Relaxed surfaces of P3AsS6 (P-1)

Miller indices refer to the conventional cell with roughly a = 10.9 Å, b = 9.3 Å, c = 4.2 Å, alpha = 90.0°, beta = 90.8°, gamma = 90.0°. A slab's termination, or an adsorbate's site, needn't be the most stable one. Unless it was free, the lattice is the bulk crystal's, which may come from another functional.

A (010) slab (4 As, 12 P and 24 S atoms), relaxed in r2SCAN+rVV10:
40
Lattice="4.1808 0 0 0.1889 10.8698 0 0 0 30.6787" pbc="T T F"
S 4.058 3.698 6.702
S 4.127 9.867 6.913
As 2.603 5.321 7.348
P 2.761 8.401 7.595
S 1.697 1.343 7.726
S 3.904 6.839 8.486
P 0.501 2.905 8.586
P 0.69 10.743 8.722
S 1.862 4.375 9.266
S 2.03 9.243 9.424
S 2.306 1.578 11.534
S 2.478 6.495 11.741
P 3.649 0.092 12.26
S 0.439 4.006 12.466
P 3.842 7.939 12.461
S 2.653 9.508 13.315
P 1.587 2.445 13.358
As 1.736 5.495 13.633
S 0.206 1.004 14.046
S 0.282 7.11 14.336
S 4.13 3.742 16.343
S 4.205 9.848 16.633
As 2.675 5.357 17.045
P 2.824 8.407 17.321
S 1.758 1.344 17.363
P 0.569 2.912 18.218
S 3.973 6.846 18.212
P 0.763 10.76 18.419
S 1.933 4.357 18.937
S 2.106 9.274 19.145
S 2.381 1.609 21.255
S 2.55 6.477 21.413
P 3.721 0.109 21.957
P 3.911 7.946 22.093
S 0.507 4.013 22.193
S 2.714 9.509 22.953
P 1.65 2.451 23.084
As 1.808 5.531 23.331
S 0.284 0.984 23.766
S 0.353 7.154 23.976

A (010) slab (4 As, 12 P and 24 S atoms), relaxed in r2SCAN+rVV10:
40
Lattice="4.1808 0 0 0.1889 10.8698 0 0 0 30.6164" pbc="T T F"
S 2.269 1.597 6.686
S 2.45 6.51 6.832
P 3.609 0.119 7.407
S 0.411 4.022 7.579
P 3.802 7.959 7.578
P 1.55 2.471 8.5
S 2.618 9.521 8.45
As 1.706 5.511 8.726
S 0.173 1.025 9.192
S 0.248 7.121 9.441
S 4.095 3.755 11.473
S 4.162 9.857 11.768
As 2.639 5.369 12.174
S 1.717 1.354 12.497
P 2.781 8.417 12.457
P 0.532 2.927 13.35
S 3.93 6.857 13.349
P 0.72 10.771 13.552
S 1.897 4.373 14.066
S 2.063 9.285 14.281
S 2.307 1.585 16.335
S 2.472 6.497 16.55
P 3.65 0.098 17.064
S 0.44 4.013 17.268
P 3.838 7.943 17.266
S 2.652 9.515 18.119
P 1.589 2.453 18.159
As 1.731 5.501 18.443
S 0.208 1.013 18.849
S 0.275 7.115 19.143
S 4.121 3.749 21.175
S 4.196 9.845 21.424
As 2.663 5.359 21.89
P 2.82 8.399 22.116
S 1.752 1.348 22.166
P 0.568 2.91 23.039
S 3.959 6.848 23.037
P 0.761 10.751 23.209
S 1.92 4.36 23.784
S 2.1 9.273 23.93

A (010) slab (6 As, 18 P and 36 S atoms), relaxed in r2SCAN+rVV10 with the first 22 atoms held:
60
Lattice="4.1808 0 0 0.1889 10.8698 0 0 0 39.95" pbc="T T F"
S 2.109 9.315 14.343
S 2.261 1.555 16.274
S 2.423 6.52 16.474
P 3.616 0.09 17.001
S 0.417 4.002 17.179
P 3.8 7.941 17.196
P 1.55 2.445 18.071
S 2.636 9.51 18.054
As 1.701 5.49 18.336
S 0.157 1.028 18.76
S 0.234 7.08 19.041
S 4.177 3.772 20.909
S 4.254 9.824 21.19
As 2.711 5.362 21.614
S 1.775 1.342 21.896
P 2.861 8.407 21.879
P 0.611 2.91 22.754
S 3.995 6.849 22.771
P 0.795 10.761 22.949
S 1.988 4.332 23.476
S 2.15 9.297 23.676
S 2.302 1.537 25.607
S 2.294 1.586 6.707
S 2.476 6.5 6.856
P 3.634 0.11 7.431
S 0.437 4.013 7.601
P 3.826 7.951 7.6
P 1.575 2.461 8.52
S 2.642 9.513 8.474
As 1.732 5.502 8.751
S 0.198 1.017 9.215
S 0.275 7.116 9.464
S 4.14 3.771 11.465
S 4.201 9.854 11.807
As 2.687 5.385 12.179
S 1.756 1.355 12.493
P 2.816 8.427 12.518
P 0.572 2.932 13.338
S 3.975 6.86 13.377
P 0.763 10.79 13.577
S 1.94 4.371 14.058
S 2.471 6.481 25.892
P 3.649 0.062 26.373
S 0.436 3.992 26.573
P 3.84 7.92 26.612
P 1.595 2.425 27.432
S 2.655 9.496 27.457
As 1.724 5.467 27.771
S 0.21 0.998 28.143
S 0.272 7.08 28.485
S 4.136 3.736 30.486
S 4.213 9.835 30.735
As 2.679 5.35 31.199
P 2.836 8.391 31.43
S 1.769 1.339 31.476
S 3.974 6.839 32.349
P 0.585 2.901 32.35
P 0.777 10.742 32.519
S 1.935 4.352 33.094
S 2.117 9.266 33.243

A (010) slab (6 As, 18 P and 36 S atoms), relaxed in r2SCAN+rVV10 with the first 22 atoms held:
60
Lattice="4.1808 0 0 0.1889 10.8698 0 0 0 40.0124" pbc="T T F"
S 0.234 7.08 14.405
S 4.177 3.772 16.274
S 4.254 9.824 16.554
As 2.711 5.362 16.979
P 2.861 8.407 17.244
S 1.775 1.342 17.26
P 0.611 2.91 18.118
S 3.995 6.849 18.136
P 0.795 10.761 18.313
S 1.988 4.332 18.84
S 2.15 9.297 19.041
S 2.302 1.537 20.972
S 2.465 6.502 21.172
P 3.657 0.073 21.699
S 0.458 3.985 21.877
P 3.842 7.924 21.894
P 1.591 2.427 22.769
S 2.677 9.492 22.752
As 1.742 5.472 23.034
S 0.199 1.01 23.458
S 0.276 7.062 23.739
S 4.218 3.754 25.607
S 4.053 3.71 6.719
S 4.118 9.875 6.932
As 2.597 5.332 7.367
P 2.753 8.41 7.618
S 1.688 1.352 7.739
S 3.895 6.849 8.51
P 0.494 2.915 8.601
P 0.681 10.754 8.739
S 1.856 4.384 9.283
S 2.021 9.254 9.444
S 2.26 1.556 11.524
S 2.439 6.51 11.78
P 3.602 0.078 12.273
S 0.401 4.009 12.45
P 3.806 7.935 12.532
P 1.547 2.446 13.339
S 2.612 9.511 13.361
As 1.693 5.478 13.65
S 0.163 1.017 14.041
S 4.29 9.817 25.971
As 2.76 5.356 26.363
S 1.841 1.323 26.652
P 2.905 8.388 26.674
P 0.646 2.899 27.481
S 4.052 6.825 27.562
P 0.85 10.756 27.74
S 2.014 4.324 28.233
S 2.193 9.278 28.488
S 2.432 1.58 30.568
S 2.597 6.45 30.729
P 3.772 0.08 31.274
P 3.959 7.919 31.411
S 0.558 3.985 31.502
S 2.765 9.482 32.273
P 1.7 2.424 32.395
As 1.855 5.502 32.645
S 0.334 0.959 33.081
S 0.4 7.124 33.294
